Relaxed structures: amorphous TaTbO4 on 4H-SiC

The learned potential PET-MAD made the insulator by melting and quenching. DFT then relaxed each cell, the stacks only partly.

A periodic stack with two interfaces, and hydrogen caps where the channel is cut (C120H24O72Si120Ta15Tb15), relaxed in r2SCAN:
366
Lattice="9.2284 5.328 0 -9.2284 5.328 0 0 0 44.2079" pbc="T T T"
Si -1.585 2.678 -0.004
Si -1.533 7.962 -0.001
Si 4.591 7.971 0.043
Si -6.167 5.343 0.051
Si -3.092 5.321 0.071
Si -4.634 7.968 0.105
C -0.045 1.758 0.583
C -4.631 4.432 0.644
C -1.551 4.439 0.632
C 1.517 4.447 0.565
C 4.627 4.437 0.593
C 0.001 7.1 0.616
C 3.063 7.059 0.556
C 6.136 7.1 0.641
C -1.525 9.749 0.58
C 1.539 9.758 0.613
C 3.039 1.783 0.657
C -3.078 7.092 0.65
Si -0.01 1.77 2.492
Si 3.064 1.778 2.529
Si -4.618 4.438 2.531
Si -1.537 4.438 2.522
Si 1.536 4.446 2.481
Si 4.615 4.445 2.502
Si -3.072 7.101 2.535
Si 0.004 7.103 2.505
Si 3.071 7.089 2.483
Si 6.151 7.101 2.521
Si -1.532 9.763 2.495
Si 1.536 9.766 2.505
C -1.538 0.888 3.142
C 1.538 0.888 3.142
C -6.152 3.552 3.142
C -3.076 3.552 3.142
C 0 3.552 3.142
C 3.076 3.552 3.142
C 6.152 3.552 3.142
C -4.614 6.216 3.142
C -1.538 6.216 3.142
C 1.538 6.216 3.142
C 4.614 6.216 3.142
C 0 8.88 3.142
Si -1.538 0.888 5.036
Si 1.538 0.888 5.036
Si -6.152 3.552 5.036
Si -3.076 3.552 5.036
Si 0 3.552 5.036
Si 3.076 3.552 5.036
Si 6.152 3.552 5.036
Si -4.614 6.216 5.036
Si -1.538 6.216 5.036
Si 1.538 6.216 5.036
Si 4.614 6.216 5.036
Si 0 8.88 5.036
C -3.076 1.776 5.666
C 0 1.776 5.666
C 3.076 1.776 5.666
C -7.69 4.44 5.666
C -4.614 4.44 5.666
C -1.538 4.44 5.666
C 1.538 4.44 5.666
C 4.614 4.44 5.666
C 7.69 4.44 5.666
C -3.076 7.104 5.666
C 0 7.104 5.666
C 3.076 7.104 5.666
Si -3.076 1.776 7.554
Si 0 1.776 7.554
Si 3.076 1.776 7.554
Si -7.69 4.44 7.554
Si -4.614 4.44 7.554
Si -1.538 4.44 7.554
Si 1.538 4.44 7.554
Si 4.614 4.44 7.554
Si 7.69 4.44 7.554
Si -3.076 7.104 7.554
Si 0 7.104 7.554
Si 3.076 7.104 7.554
C 0 0 8.178
C -4.614 2.664 8.178
C -1.538 2.664 8.178
C 1.538 2.664 8.178
C 4.614 2.664 8.178
C -6.152 5.328 8.178
C -3.076 5.328 8.178
C 0 5.328 8.178
C 3.076 5.328 8.178
C 6.152 5.328 8.178
C -1.538 7.992 8.178
C 1.538 7.992 8.178
Si 0 0 10.071
Si -4.614 2.664 10.071
Si -1.538 2.664 10.071
Si 1.538 2.664 10.071
Si 4.614 2.664 10.071
Si -6.152 5.328 10.071
Si -3.076 5.328 10.071
Si 0 5.328 10.071
Si 3.076 5.328 10.071
Si 6.152 5.328 10.071
Si -1.538 7.992 10.071
Si 1.538 7.992 10.071
C -3.076 1.776 10.702
C 0 1.776 10.702
C 3.076 1.776 10.702
C -7.69 4.44 10.702
C -4.614 4.44 10.702
C -1.538 4.44 10.702
C 1.538 4.44 10.702
C 4.614 4.44 10.702
C 7.69 4.44 10.702
C -3.076 7.104 10.702
C 0 7.104 10.702
C 3.076 7.104 10.702
H -3.076 1.776 11.772
H 0 1.776 11.772
H 3.076 1.776 11.772
H -7.69 4.44 11.772
H -4.614 4.44 11.772
H -1.538 4.44 11.772
H 1.538 4.44 11.772
H 4.614 4.44 11.772
H 7.69 4.44 11.772
H -3.076 7.104 11.772
H 0 7.104 11.772
H 3.076 7.104 11.772
H -3.076 1.776 15.632
H 0 1.776 15.632
H 3.076 1.776 15.632
H -7.69 4.44 15.632
H -4.614 4.44 15.632
H -1.538 4.44 15.632
H 1.538 4.44 15.632
H 4.614 4.44 15.632
H 7.69 4.44 15.632
H -3.076 7.104 15.632
H 0 7.104 15.632
H 3.076 7.104 15.632
C -3.076 1.776 16.702
C 0 1.776 16.702
C 3.076 1.776 16.702
C -7.69 4.44 16.702
C -4.614 4.44 16.702
C -1.538 4.44 16.702
C 1.538 4.44 16.702
C 4.614 4.44 16.702
C 7.69 4.44 16.702
C -3.076 7.104 16.702
C 0 7.104 16.702
C 3.076 7.104 16.702
Si 0 0 17.333
Si -4.614 2.664 17.333
Si -1.538 2.664 17.333
Si 1.538 2.664 17.333
Si 4.614 2.664 17.333
Si -6.152 5.328 17.333
Si -3.076 5.328 17.333
Si 0 5.328 17.333
Si 3.076 5.328 17.333
Si 6.152 5.328 17.333
Si -1.538 7.992 17.333
Si 1.538 7.992 17.333
C 0 0 19.227
C -4.614 2.664 19.227
C -1.538 2.664 19.227
C 1.538 2.664 19.227
C 4.614 2.664 19.227
C -6.152 5.328 19.227
C -3.076 5.328 19.227
C 0 5.328 19.227
C 3.076 5.328 19.227
C 6.152 5.328 19.227
C -1.538 7.992 19.227
C 1.538 7.992 19.227
Si -3.076 1.776 19.85
Si 0 1.776 19.85
Si 3.076 1.776 19.85
Si -7.69 4.44 19.85
Si -4.614 4.44 19.85
Si -1.538 4.44 19.85
Si 1.538 4.44 19.85
Si 4.614 4.44 19.85
Si 7.69 4.44 19.85
Si -3.076 7.104 19.85
Si 0 7.104 19.85
Si 3.076 7.104 19.85
C -3.076 1.776 21.738
C 0 1.776 21.738
C 3.076 1.776 21.738
C -7.69 4.44 21.738
C -4.614 4.44 21.738
C -1.538 4.44 21.738
C 1.538 4.44 21.738
C 4.614 4.44 21.738
C 7.69 4.44 21.738
C -3.076 7.104 21.738
C 0 7.104 21.738
C 3.076 7.104 21.738
Si -1.538 0.888 22.369
Si 1.538 0.888 22.369
Si -6.152 3.552 22.369
Si -3.076 3.552 22.369
Si 0 3.552 22.369
Si 3.076 3.552 22.369
Si 6.152 3.552 22.369
Si -4.614 6.216 22.369
Si -1.538 6.216 22.369
Si 1.538 6.216 22.369
Si 4.614 6.216 22.369
Si 0 8.88 22.369
C -1.538 0.888 24.262
C 1.538 0.888 24.262
C -6.152 3.552 24.262
C -3.076 3.552 24.262
C 0 3.552 24.262
C 3.076 3.552 24.262
C 6.152 3.552 24.262
C -4.614 6.216 24.262
C -1.538 6.216 24.262
C 1.538 6.216 24.262
C 4.614 6.216 24.262
C 0 8.88 24.262
Si -3.07 1.776 24.896
Si 0.008 1.78 24.881
Si -7.691 4.44 24.891
Si -4.608 4.439 24.908
Si -1.542 4.446 24.901
Si 1.54 4.44 24.912
Si 4.611 4.442 24.887
Si 7.688 4.438 24.878
Si -6.145 7.101 24.898
Si -3.069 7.102 24.92
Si -0.006 7.106 24.906
Si 3.075 7.101 24.896
C -3.05 1.781 26.791
C 0.032 1.79 26.75
C -4.6 4.435 26.808
C 1.549 4.439 26.832
C -1.538 4.462 26.784
C 4.612 4.452 26.782
C 7.686 4.455 26.757
C -6.116 7.096 26.785
C -0.009 7.116 26.805
C 3.077 7.101 26.787
C 1.528 9.772 26.774
C -3.052 7.117 26.855
Si -0.005 0.028 27.334
Si 1.577 2.629 27.431
Si -1.484 2.685 27.392
Si 4.63 2.683 27.404
Si -6.159 5.306 27.419
Si -0.003 5.336 27.424
Si 3.085 5.338 27.424
Si 6.156 5.334 27.379
Si 1.531 8 27.417
Si 4.624 7.977 27.396
Si -3.071 5.324 27.482
Si -1.511 8.05 27.459
O -1.383 2.752 28.997
O 6.11 5.216 29.049
O -6.179 5.267 29.028
O 9.036 5.39 28.969
O 4.63 7.862 29.035
O 1.54 7.965 29.026
O 1.674 2.563 29.053
O 4.651 2.807 29.08
O -0.026 5.343 29.073
O 3.192 5.319 29.136
O -1.469 8.228 29.146
O -3.066 5.348 29.164
Tb -2.909 2.998 30.425
Ta 4.601 4.48 30.359
Ta 7.935 4.788 30.356
Tb -1.477 6.369 30.44
Tb 1.026 3.937 30.502
Tb -5.268 6.46 30.476
Tb 2.948 7.583 30.486
O -1.84 1.063 31.244
O -4.907 4.068 31.223
O 3.331 3.444 31.322
O 6.276 3.952 31.302
O 4.538 6.063 31.433
O -1.133 4.246 31.516
O 1.212 6.213 31.524
O 0.052 9.742 31.561
O -3.412 6.443 31.836
O 0.691 2.756 32.489
O -1.062 7.094 32.615
O -6.031 5.941 32.727
O -3.033 3.129 32.842
Ta -4.737 4.498 33.053
Tb 6.177 5.635 33.138
Tb -8.256 5.84 33.067
Ta -1.129 3.211 33.232
Ta 0.575 6.231 33.292
Ta -2.859 7.361 33.474
O 5.016 3.276 33.691
O 3.386 8.562 33.723
O -1.065 1.326 33.801
O 2.233 5.44 33.889
O -1.771 9.267 33.994
Tb 2.854 3.34 34.077
O -0.462 4.828 34.143
O -3.557 5.626 34.267
O 0.808 7.525 34.678
O 1.49 2.002 34.978
O 5.369 6.545 35.042
O 0.609 10.113 34.989
O -1.861 3.12 35.317
O -1.891 7.223 35.252
Tb 3.046 6.915 35.421
Ta -0.639 8.793 35.46
Tb -0.248 1.374 35.972
Tb -1.868 5.223 36.07
O 3.569 4.228 36.163
O -4.989 3.182 36.382
Ta -3.389 2.367 36.558
O 7.961 4.771 36.809
O -0.287 7.913 37.333
O 2.116 6.277 37.367
O -2.942 4.092 37.619
O -1.503 2.044 37.709
O 5.159 6.268 37.695
Ta 4.409 4.567 37.777
O -0.446 4.918 37.806
O 5.911 3.477 37.924
Ta 0.861 6.87 38.572
Ta -1.409 9.335 38.668
Ta -1.376 3.61 38.824
O 1.834 8.145 39.402
O 3.54 4.491 39.467
O -0.027 10.314 39.507
O -0.949 7.738 39.722
O -0.058 2.796 39.931
O 6.698 4.881 39.92
O -2.81 2.439 40.068
O 0.468 5.802 40.169
O 3.122 1.999 40.399
O -2.013 4.806 40.359
O -4.812 4.584 40.557
O -3.223 7.109 40.645
Tb 1.65 3.953 40.93
Tb -1.203 1.014 41.044
Tb 1.715 9.554 41.1
Tb 5.021 4.225 41.229
Ta -1.288 6.454 41.177
Ta -4.86 6.397 41.298
Ta -3.359 3.588 41.412
O 3.173 5.032 42.433
O -1.811 2.777 42.543
O -0.222 5.412 42.525
O 6.285 5.413 42.547
O 1.526 8.039 42.529
O 0.1 10.595 42.488
O -4.55 2.723 42.595
O 1.368 2.655 42.571
O -3.128 5.314 42.589
O -6.114 5.429 42.605
O -1.519 7.789 42.552
O -4.636 7.855 42.671
Si 3.079 5.266 44.075
Si 1.534 7.981 44.146
Si 0.02 10.632 44.141
Si 1.485 2.658 44.169
Si -0.036 5.34 44.176
Si 6.181 5.34 44.188
